Relaxed structures from a DFT study of N on O's site next to interstitial H in La2O3 (P-3m1)

They can include metastable forms and reference structures, such as a clean host or a free molecule. Learned potentials proposed many of the starting structures, and made any amorphous part.

A periodic cell (HLa48NO71), relaxed in HSE06:
121
Lattice="0 13.5758 0 11.757 -6.7879 0 0 -6.7879 -12.2783" pbc="T T T"
O 5.883 -7.916 -11.38
O 9.792 -7.914 -11.395
O 0 -4.509 -11.425
O 3.923 -4.522 -11.374
O 7.842 -4.531 -11.382
O 1.965 -1.127 -11.395
O 5.874 -1.128 -11.38
O 9.789 -1.134 -11.423
O 0 2.263 -11.389
O 3.916 2.257 -11.383
O 7.834 2.266 -11.374
O 1.968 5.655 -11.423
La 7.838 -9.05 -10.729
La 1.952 -5.657 -10.743
La 5.88 -5.652 -10.724
La 9.805 -5.657 -10.733
La 0 -2.255 -10.745
La 3.919 -2.262 -10.729
La 7.838 -2.264 -10.736
La 1.953 1.131 -10.733
La 5.877 1.136 -10.724
La 9.806 1.131 -10.743
La 0 4.535 -10.747
La 3.92 4.524 -10.736
N 0 6.789 -9.298
O 9.829 -10.151 -9.194
O 3.922 -6.823 -9.189
O 7.845 -6.79 -9.189
O 1.927 -3.363 -9.194
O 5.868 -3.402 -9.21
O 9.772 -3.379 -9.193
O 0 0.017 -9.223
O 3.912 -0.002 -9.19
O 7.836 -0.035 -9.189
O 1.985 3.408 -9.193
O 5.888 3.386 -9.21
H 0 6.798 -8.28
La 9.791 -7.895 -7.689
La 3.904 -4.536 -7.688
La 7.824 -4.542 -7.69
La 9.714 -1.176 -7.674
La 1.967 -1.107 -7.689
La 5.859 -1.142 -7.689
La 3.934 2.247 -7.69
La 0 2.291 -7.688
La 7.854 2.251 -7.688
La 2.044 5.613 -7.674
La 5.899 5.646 -7.689
La 0 9.158 -7.675
O 5.865 -5.666 -7.035
O 9.803 -5.637 -7.03
O 3.905 -2.274 -7.031
O 7.795 -2.291 -7.009
O 0 -2.201 -7.004
O 5.892 1.122 -7.035
O 9.825 1.122 -7.039
O 1.954 1.15 -7.029
O 3.962 4.497 -7.009
O 7.852 4.514 -7.031
O 0 4.56 -7.033
O 1.932 7.91 -7.039
O 3.91 -4.535 -5.256
O 7.848 2.253 -5.256
O 9.787 -7.903 -5.236
O 7.83 -4.54 -5.244
O 1.97 -1.115 -5.236
O 5.865 -1.136 -5.243
O 9.767 -1.142 -5.239
O 3.928 2.248 -5.244
O 0 2.287 -5.25
O 1.991 5.646 -5.239
O 5.893 5.651 -5.242
O 0 9.093 -5.241
La 5.872 -5.666 -4.587
La 9.8 -5.641 -4.586
La 3.911 -2.271 -4.586
La 7.816 -2.28 -4.569
La 0 -2.225 -4.568
La 1.957 1.147 -4.586
La 5.886 1.122 -4.587
La 9.811 1.132 -4.602
La 0 4.549 -4.601
La 3.942 4.508 -4.569
La 7.846 4.516 -4.586
La 1.946 7.92 -4.602
O 5.879 -3.405 -3.076
O 9.783 -3.393 -3.072
O 0 0.016 -3.093
O 3.934 0.001 -3.051
O 7.823 0.001 -3.057
O 1.974 3.395 -3.072
O 5.88 3.382 -3.076
O 9.783 3.397 -3.072
O 0 6.803 -3.112
O 3.935 6.789 -3.057
O 7.824 6.789 -3.051
O 1.975 10.185 -3.072
La 1.973 -1.129 -1.561
La 9.787 -1.13 -1.56
La 0 2.272 -1.566
La 7.839 2.259 -1.554
La 1.971 5.658 -1.56
La 9.785 5.659 -1.56
La 3.919 9.046 -1.554
La 0 9.056 -1.561
La 7.835 -4.529 -1.55
La 5.877 -1.124 -1.548
La 3.923 2.259 -1.55
La 5.88 5.664 -1.548
O 9.797 -5.652 -0.909
O 3.929 -2.269 -0.896
O 7.836 -2.265 -0.893
O 1.96 1.136 -0.91
O 5.879 1.134 -0.88
O 9.804 1.132 -0.9
O 0 4.544 -0.916
O 3.922 4.523 -0.893
O 7.828 4.519 -0.896
O 1.954 7.92 -0.9
O 5.878 7.922 -0.88
O 0 11.316 -0.924

A periodic cell (HLa48NO71, charge -2), relaxed in HSE06:
121
Lattice="0 13.5758 0 11.757 -6.7879 0 0 -6.7879 -12.2783" pbc="T T T"
H 0 6.782 -12.268
O 5.898 -7.924 -11.395
O 9.799 -7.903 -11.399
O 3.916 -4.524 -11.378
O 7.821 -4.536 -11.391
O 0 -4.399 -11.384
O 9.682 -1.208 -11.389
O 1.957 -1.116 -11.399
O 5.858 -1.136 -11.395
O 0 2.252 -11.382
O 3.935 2.252 -11.391
O 7.841 2.264 -11.378
O 2.075 5.579 -11.388
La 1.86 -5.724 -10.783
La 9.897 1.064 -10.783
La 0 4.629 -10.783
La 7.866 -9.063 -10.726
La 5.85 -5.668 -10.726
La 9.797 -5.633 -10.724
La 3.891 -2.275 -10.726
La 7.784 -2.29 -10.721
La 0 -2.211 -10.718
La 5.907 1.12 -10.726
La 1.96 1.154 -10.724
La 3.973 4.498 -10.721
O 9.782 -10.118 -9.18
O 3.977 -6.799 -9.193
O 7.85 -6.79 -9.194
O 9.769 -3.453 -9.181
O 5.859 -3.396 -9.211
O 1.976 -3.33 -9.179
O 0 0.008 -9.2
O 3.907 -0.002 -9.195
O 7.781 -0.011 -9.195
O 1.989 3.334 -9.18
O 5.899 3.392 -9.211
N 0 6.778 -9.213
La 9.797 -7.935 -7.673
La 3.922 -4.521 -7.702
La 7.86 -4.527 -7.687
La 1.961 -1.147 -7.673
La 5.887 -1.126 -7.687
La 9.839 -1.112 -7.72
La 0.001 2.257 -7.688
La 3.898 2.261 -7.688
La 7.836 2.267 -7.702
La 1.919 5.676 -7.72
La 5.87 5.662 -7.687
La 0 9.012 -7.721
O 5.888 -5.652 -7.03
O 9.803 -5.668 -7.002
O 0 -2.258 -7.007
O 3.924 -2.26 -7.014
O 7.836 -2.269 -7.036
O 1.955 1.12 -7.002
O 5.871 1.135 -7.031
O 9.772 1.148 -7.016
O 0.001 4.488 -7
O 3.922 4.518 -7.036
O 7.834 4.528 -7.014
O 1.986 7.936 -7.016
O 3.936 -4.52 -5.252
O 5.889 -1.131 -5.252
O 7.821 2.268 -5.252
O 5.869 5.657 -5.252
O 9.801 -7.926 -5.22
O 7.845 -4.524 -5.247
O 1.957 -1.138 -5.22
O 9.812 -1.121 -5.247
O 0.001 2.243 -5.219
O 3.913 2.264 -5.247
O 1.946 5.667 -5.247
O 0 9.034 -5.242
La 5.886 -5.662 -4.595
La 9.791 -5.659 -4.568
La 0 -2.288 -4.58
La 3.923 -2.261 -4.573
La 7.86 -2.256 -4.608
La 1.967 1.129 -4.568
La 5.872 1.126 -4.595
La 9.783 1.142 -4.598
La 0.001 4.511 -4.576
La 3.899 4.532 -4.608
La 7.835 4.527 -4.572
La 1.975 7.929 -4.598
O 5.876 -3.39 -3.072
O 9.771 -3.364 -3.107
O 3.965 0.003 -3.111
O 7.834 0.003 -3.086
O 1.986 3.424 -3.106
O 5.881 3.398 -3.071
O 9.773 3.352 -3.107
O 3.923 6.79 -3.086
O 7.792 6.791 -3.112
O 1.984 10.14 -3.106
O 0 -0.007 -3.05
O 0 6.774 -3.044
La 7.798 -4.498 -1.559
La 5.873 -1.126 -1.562
La 9.805 -1.143 -1.563
La 3.959 2.289 -1.56
La 7.846 2.268 -1.558
La 1.953 5.644 -1.563
La 5.884 5.662 -1.562
La 0 8.991 -1.56
La 3.911 9.056 -1.558
La 1.9 -1.107 -1.501
La 0 2.189 -1.497
La 9.857 5.682 -1.501
O 9.706 -5.612 -0.964
O 2.051 1.176 -0.964
O 0 11.201 -0.965
O 3.929 -2.266 -0.925
O 7.838 -2.251 -0.897
O 5.887 1.128 -0.896
O 9.784 1.123 -0.896
O 0 4.521 -0.924
O 3.918 4.537 -0.897
O 7.827 4.522 -0.926
O 1.973 7.91 -0.895
O 5.87 7.915 -0.896

A periodic cell (HLa48NO71), relaxed in DD-r2SCAN (22.5% exact exchange):
121
Lattice="0 13.59 0 11.7693 -6.795 0 0 -6.795 -12.2225" pbc="T T T"
O 0 -4.515 -11.37
O 9.8 -1.134 -11.368
O 1.969 5.661 -11.368
O 5.889 -7.924 -11.326
O 9.803 -7.923 -11.34
O 3.928 -4.525 -11.321
O 7.849 -4.535 -11.329
O 1.966 -1.128 -11.34
O 5.881 -1.129 -11.326
O 0 2.263 -11.335
O 3.92 2.26 -11.328
O 7.841 2.27 -11.321
La 7.846 -9.059 -10.676
La 1.956 -5.661 -10.691
La 5.886 -5.659 -10.671
La 9.813 -5.662 -10.679
La 0 -2.258 -10.692
La 3.923 -2.264 -10.676
La 7.846 -2.265 -10.684
La 1.956 1.133 -10.679
La 5.883 1.136 -10.671
La 9.813 1.134 -10.69
La 0 4.536 -10.695
La 3.923 4.53 -10.684
O 9.836 -10.165 -9.155
O 3.925 -6.826 -9.152
O 7.853 -6.796 -9.153
O 1.933 -3.37 -9.155
O 5.876 -3.403 -9.169
O 9.785 -3.384 -9.155
O 0 0.014 -9.179
O 3.916 -0.001 -9.153
O 7.844 -0.031 -9.152
O 1.984 3.411 -9.155
O 5.893 3.392 -9.169
N 0 6.796 -9.244
H 0 6.804 -8.232
La 9.802 -7.903 -7.66
La 3.907 -4.54 -7.661
La 7.831 -4.545 -7.662
La 1.967 -1.108 -7.66
La 5.865 -1.143 -7.662
La 0 2.292 -7.659
La 3.938 2.25 -7.662
La 7.862 2.255 -7.661
La 5.904 5.652 -7.662
La 9.726 -1.176 -7.643
La 2.043 5.619 -7.644
La 0 9.164 -7.644
O 5.871 -5.672 -7.01
O 9.812 -5.644 -7.003
O 3.909 -2.275 -7.005
O 7.803 -2.292 -6.983
O 0 -2.205 -6.977
O 5.898 1.123 -7.01
O 9.833 1.124 -7.009
O 1.957 1.151 -7.003
O 3.965 4.503 -6.983
O 7.86 4.52 -7.005
O 0 4.563 -7.003
O 1.936 7.919 -7.009
O 9.798 -7.911 -5.209
O 3.914 -4.538 -5.229
O 7.837 -4.543 -5.217
O 1.971 -1.116 -5.209
O 5.871 -1.137 -5.217
O 9.778 -1.143 -5.21
O 0 2.286 -5.222
O 3.932 2.252 -5.217
O 7.855 2.257 -5.229
O 1.991 5.652 -5.21
O 5.898 5.658 -5.217
O 0 9.101 -5.212
La 5.877 -5.671 -4.563
La 9.808 -5.647 -4.56
La 3.916 -2.272 -4.561
La 1.961 1.148 -4.56
La 5.892 1.124 -4.563
La 9.818 1.134 -4.575
La 7.853 4.523 -4.561
La 0 4.55 -4.573
La 1.951 7.929 -4.575
La 7.824 -2.281 -4.544
La 0 -2.23 -4.541
La 3.945 4.514 -4.544
O 5.883 -3.407 -3.062
O 9.795 -3.396 -3.06
O 0 0.015 -3.075
O 1.974 3.399 -3.06
O 5.886 3.388 -3.063
O 9.793 3.399 -3.06
O 0 6.808 -3.092
O 1.976 10.194 -3.06
O 3.937 0.002 -3.042
O 7.832 0.003 -3.048
O 3.937 6.798 -3.047
O 7.832 6.797 -3.042
La 1.972 -1.13 -1.561
La 9.798 -1.131 -1.56
La 0 2.274 -1.565
La 7.847 2.262 -1.554
La 1.971 5.664 -1.56
La 9.797 5.665 -1.561
La 0 9.064 -1.561
La 3.922 9.057 -1.554
La 7.842 -4.533 -1.55
La 5.883 -1.125 -1.549
La 3.927 2.262 -1.55
La 5.886 5.67 -1.549
O 9.805 -5.657 -0.912
O 3.932 -2.27 -0.898
O 7.844 -2.266 -0.896
O 1.964 1.138 -0.912
O 5.885 1.135 -0.883
O 9.812 1.133 -0.901
O 0 4.548 -0.916
O 3.925 4.529 -0.896
O 7.837 4.525 -0.898
O 1.957 7.928 -0.901
O 5.884 7.93 -0.883
O 0 11.326 -0.926

A periodic cell (HLa48NO71, charge -2), relaxed in DD-r2SCAN (22.5% exact exchange):
121
Lattice="0 13.59 0 11.7693 -6.795 0 0 -6.795 -12.2225" pbc="T T T"
O 5.904 -7.93 -11.336
O 9.809 -7.912 -11.342
O 3.921 -4.527 -11.325
O 7.832 -4.54 -11.334
O 0 -4.402 -11.333
O 9.692 -1.208 -11.335
O 1.96 -1.116 -11.342
O 5.865 -1.135 -11.336
O 0 2.254 -11.33
O 3.937 2.255 -11.334
O 7.848 2.268 -11.325
O 2.077 5.588 -11.335
La 7.872 -9.072 -10.673
La 1.866 -5.725 -10.732
La 5.858 -5.671 -10.672
La 9.809 -5.64 -10.672
La 3.897 -2.277 -10.673
La 7.797 -2.29 -10.666
La 0 -2.217 -10.665
La 5.911 1.124 -10.672
La 9.903 1.069 -10.732
La 1.96 1.155 -10.672
La 3.972 4.506 -10.666
La 0 4.63 -10.731
O 3.968 -6.801 -9.154
O 7.857 -6.796 -9.153
O 5.865 -3.402 -9.169
O 0 0.012 -9.158
O 3.912 -0.001 -9.153
O 7.801 -0.006 -9.154
O 5.904 3.393 -9.169
N 0 6.787 -9.163
O 9.794 -10.142 -9.142
O 9.787 -3.447 -9.143
O 1.975 -3.347 -9.143
O 1.982 3.348 -9.143
La 3.921 -4.529 -7.673
La 7.864 -4.532 -7.658
La 5.891 -1.129 -7.659
La 9.85 -1.113 -7.689
La 0 2.263 -7.659
La 3.905 2.263 -7.658
La 7.848 2.266 -7.673
La 1.919 5.682 -7.689
La 5.878 5.666 -7.659
La 0 9.02 -7.688
La 9.808 -7.94 -7.644
La 1.961 -1.145 -7.644
O 5.892 -5.66 -7.004
O 9.811 -5.672 -6.977
O 0 -2.259 -6.982
O 3.926 -2.263 -6.99
O 7.841 -2.273 -7.01
O 1.958 1.124 -6.977
O 5.877 1.135 -7.004
O 9.782 1.149 -6.979
O 0 4.493 -6.965
O 3.928 4.522 -7.01
O 7.843 4.532 -6.989
O 1.987 7.944 -6.979
O 9.81 -7.933 -5.197
O 3.94 -4.525 -5.222
O 7.851 -4.529 -5.219
O 1.959 -1.138 -5.197
O 5.893 -1.132 -5.227
O 9.818 -1.124 -5.216
O 0 2.245 -5.191
O 3.918 2.266 -5.219
O 7.829 2.27 -5.222
O 1.951 5.671 -5.216
O 5.876 5.663 -5.227
O 0 9.045 -5.208
La 5.89 -5.667 -4.57
La 0 -2.286 -4.553
La 7.863 -2.259 -4.582
La 5.879 1.128 -4.57
La 9.794 1.14 -4.57
La 3.906 4.536 -4.582
La 1.975 7.936 -4.57
La 9.802 -5.665 -4.54
La 3.925 -2.263 -4.547
La 1.967 1.13 -4.54
La 0 4.516 -4.548
La 7.844 4.532 -4.547
O 5.882 -3.391 -3.061
O 9.783 -3.37 -3.088
O 3.966 -0.001 -3.093
O 7.839 0.002 -3.072
O 1.986 3.425 -3.088
O 5.887 3.404 -3.061
O 9.782 3.366 -3.087
O 3.93 6.797 -3.072
O 7.803 6.794 -3.093
O 1.987 10.161 -3.087
O 0 -0.009 -3.049
O 0 6.782 -3.037
La 7.808 -4.503 -1.56
La 5.879 -1.125 -1.559
La 9.813 -1.145 -1.561
La 3.961 2.292 -1.56
La 7.854 2.272 -1.556
La 1.956 5.65 -1.561
La 5.89 5.67 -1.559
La 0 9.004 -1.562
La 3.915 9.067 -1.556
La 1.906 -1.109 -1.503
La 0 2.195 -1.5
La 9.864 5.686 -1.503
O 9.715 -5.616 -0.971
O 2.054 1.179 -0.971
O 0 11.212 -0.969
O 3.935 -2.269 -0.923
O 7.846 -2.251 -0.896
O 5.894 1.131 -0.896
O 9.794 1.124 -0.898
O 0 4.529 -0.925
O 3.923 4.544 -0.896
O 7.834 4.526 -0.923
O 1.975 7.919 -0.898
O 5.875 7.926 -0.896
H 0 13.585 -0.001

A periodic cell (HLa48NO71), relaxed in r2SCAN:
121
Lattice="0 13.632 0 11.8057 -6.816 0 0 -6.816 -12.2535" pbc="T T T"
O 5.907 -7.948 -11.354
O 9.833 -7.948 -11.369
O 0 -4.528 -11.399
O 7.874 -4.549 -11.357
O 1.973 -1.132 -11.369
O 5.899 -1.132 -11.354
O 9.83 -1.138 -11.397
O 0 2.271 -11.364
O 3.931 2.267 -11.357
O 1.975 5.678 -11.397
O 3.94 -4.54 -11.349
O 7.865 2.276 -11.349
La 7.87 -9.087 -10.701
La 1.962 -5.679 -10.715
La 5.904 -5.676 -10.696
La 9.844 -5.68 -10.705
La 0 -2.264 -10.718
La 3.935 -2.271 -10.701
La 7.87 -2.273 -10.71
La 1.961 1.136 -10.705
La 5.901 1.14 -10.696
La 9.843 1.137 -10.715
La 3.935 4.543 -10.71
La 0 4.551 -10.72
N 0 6.817 -9.273
O 9.867 -10.196 -9.178
O 3.937 -6.847 -9.174
O 7.877 -6.818 -9.175
O 1.938 -3.38 -9.178
O 5.894 -3.413 -9.193
O 9.815 -3.394 -9.177
O 0 0.014 -9.204
O 3.928 -0.002 -9.175
O 7.869 -0.031 -9.174
O 1.991 3.422 -9.177
O 5.911 3.403 -9.193
H 0 6.826 -8.253
La 9.832 -7.927 -7.682
La 3.919 -4.555 -7.682
La 7.856 -4.559 -7.684
La 9.755 -1.18 -7.665
La 1.974 -1.111 -7.681
La 5.883 -1.146 -7.683
La 0 2.3 -7.681
La 3.95 2.257 -7.684
La 7.887 2.261 -7.683
La 2.051 5.636 -7.665
La 5.923 5.67 -7.683
La 0 9.194 -7.666
O 5.889 -5.689 -7.028
O 9.843 -5.661 -7.021
O 3.921 -2.282 -7.023
O 7.826 -2.3 -7
O 0 -2.21 -6.994
O 5.916 1.127 -7.028
O 9.865 1.127 -7.027
O 1.962 1.155 -7.021
O 3.979 4.516 -7
O 7.884 4.534 -7.023
O 0 4.578 -7.021
O 1.941 7.943 -7.027
O 9.828 -7.936 -5.222
O 3.926 -4.553 -5.243
O 7.862 -4.557 -5.23
O 1.978 -1.12 -5.222
O 5.889 -1.14 -5.23
O 9.807 -1.147 -5.223
O 0 2.295 -5.235
O 3.944 2.259 -5.23
O 7.88 2.263 -5.243
O 1.998 5.669 -5.223
O 5.916 5.676 -5.23
O 0 9.13 -5.225
La 5.895 -5.689 -4.573
La 9.839 -5.665 -4.57
La 3.928 -2.28 -4.571
La 7.848 -2.289 -4.554
La 0 -2.236 -4.55
La 5.91 1.127 -4.573
La 9.85 1.137 -4.585
La 1.966 1.151 -4.57
La 3.958 4.527 -4.554
La 7.878 4.536 -4.571
La 0 4.565 -4.583
La 1.956 7.953 -4.585
O 5.901 -3.418 -3.071
O 9.825 -3.407 -3.067
O 0 0.016 -3.084
O 7.856 0.003 -3.054
O 1.98 3.409 -3.067
O 5.905 3.398 -3.071
O 9.823 3.409 -3.067
O 0 6.829 -3.103
O 3.949 6.819 -3.054
O 1.983 10.225 -3.067
O 3.949 0.002 -3.048
O 7.856 6.818 -3.048
La 7.866 -4.547 -1.556
La 1.979 -1.133 -1.566
La 5.901 -1.128 -1.554
La 9.828 -1.135 -1.566
La 0 2.281 -1.571
La 3.939 2.269 -1.556
La 7.871 2.268 -1.56
La 1.978 5.681 -1.566
La 5.905 5.688 -1.554
La 9.826 5.683 -1.566
La 0 9.093 -1.568
La 3.934 9.084 -1.56
O 9.836 -5.675 -0.914
O 3.945 -2.278 -0.9
O 7.868 -2.273 -0.898
O 1.969 1.141 -0.914
O 5.903 1.139 -0.884
O 9.843 1.136 -0.904
O 3.938 4.543 -0.898
O 7.861 4.538 -0.9
O 0 4.563 -0.919
O 1.962 7.952 -0.904
O 5.902 7.955 -0.884
O 0 11.362 -0.928

A periodic cell (HLa48NO71, charge -2), relaxed in r2SCAN:
121
Lattice="0 13.632 0 11.8057 -6.816 0 0 -6.816 -12.2535" pbc="T T T"
O 5.922 -7.954 -11.365
O 9.839 -7.936 -11.371
O 7.856 -4.554 -11.363
O 3.933 -4.541 -11.353
O 0 -4.416 -11.359
O 9.723 -1.211 -11.362
O 1.966 -1.12 -11.371
O 5.883 -1.138 -11.365
O 0 2.261 -11.359
O 3.949 2.262 -11.363
O 7.872 2.275 -11.353
O 2.082 5.605 -11.362
La 1.873 -5.743 -10.756
La 9.932 1.073 -10.756
La 0 4.642 -10.755
La 7.896 -9.099 -10.698
La 5.876 -5.688 -10.697
La 9.839 -5.658 -10.697
La 3.909 -2.283 -10.698
La 7.82 -2.297 -10.691
La 0 -2.223 -10.69
La 5.929 1.128 -10.697
La 1.966 1.158 -10.697
La 3.985 4.519 -10.691
O 9.824 -10.173 -9.165
O 3.981 -6.821 -9.177
O 7.882 -6.817 -9.176
O 9.818 -3.459 -9.166
O 1.981 -3.357 -9.165
O 5.884 -3.412 -9.193
O 0 0.011 -9.182
O 3.923 -0.001 -9.176
O 7.825 -0.005 -9.177
O 1.987 3.357 -9.166
O 5.922 3.405 -9.193
N 0 6.808 -9.188
La 9.838 -7.965 -7.665
La 3.933 -4.542 -7.695
La 7.889 -4.546 -7.68
La 1.967 -1.149 -7.665
La 5.909 -1.132 -7.68
La 9.879 -1.117 -7.71
La 0 2.27 -7.681
La 3.916 2.27 -7.679
La 7.872 2.274 -7.695
La 1.927 5.699 -7.71
La 5.897 5.684 -7.68
La 0 9.05 -7.71
O 5.91 -5.677 -7.023
O 9.842 -5.689 -6.994
O 0 -2.267 -7
O 3.938 -2.269 -7.007
O 7.866 -2.279 -7.028
O 1.964 1.127 -6.994
O 5.895 1.139 -7.023
O 9.813 1.153 -7
O 0 4.508 -6.985
O 3.939 4.537 -7.028
O 7.867 4.547 -7.007
O 1.993 7.969 -7
O 9.84 -7.957 -5.21
O 3.952 -4.539 -5.236
O 7.875 -4.543 -5.233
O 1.965 -1.141 -5.21
O 5.911 -1.136 -5.24
O 9.849 -1.127 -5.23
O 0 2.252 -5.205
O 3.93 2.273 -5.233
O 7.854 2.277 -5.236
O 1.956 5.689 -5.23
O 5.894 5.68 -5.24
O 0 9.073 -5.221
La 5.908 -5.685 -4.58
La 9.832 -5.682 -4.55
La 0 -2.294 -4.562
La 3.937 -2.27 -4.557
La 7.888 -2.266 -4.591
La 1.973 1.134 -4.55
La 5.897 1.131 -4.58
La 9.824 1.144 -4.58
La 0 4.529 -4.558
La 7.868 4.546 -4.557
La 3.917 4.55 -4.591
La 1.981 7.96 -4.58
O 5.9 -3.402 -3.068
O 9.813 -3.381 -3.097
O 0 -0.009 -3.055
O 3.978 0 -3.103
O 7.863 0.002 -3.08
O 1.992 3.435 -3.097
O 5.906 3.414 -3.067
O 9.812 3.376 -3.096
O 3.942 6.818 -3.08
O 7.827 6.816 -3.103
O 1.993 10.192 -3.096
O 0 6.802 -3.042
La 7.831 -4.516 -1.566
La 5.897 -1.129 -1.565
La 9.844 -1.148 -1.567
La 3.975 2.3 -1.566
La 7.878 2.279 -1.562
La 1.961 5.668 -1.567
La 5.909 5.687 -1.565
La 0 9.03 -1.568
La 3.927 9.095 -1.562
La 1.911 -1.112 -1.507
La 0 2.2 -1.504
La 9.895 5.704 -1.507
O 9.744 -5.633 -0.971
O 2.061 1.183 -0.971
O 0 11.246 -0.97
O 3.946 -2.275 -0.925
O 7.87 -2.258 -0.898
O 5.912 1.134 -0.898
O 9.824 1.127 -0.9
O 0 4.542 -0.927
O 7.859 4.541 -0.925
O 3.935 4.558 -0.898
O 1.982 7.943 -0.9
O 5.893 7.95 -0.898
H 0 13.628 -0.004
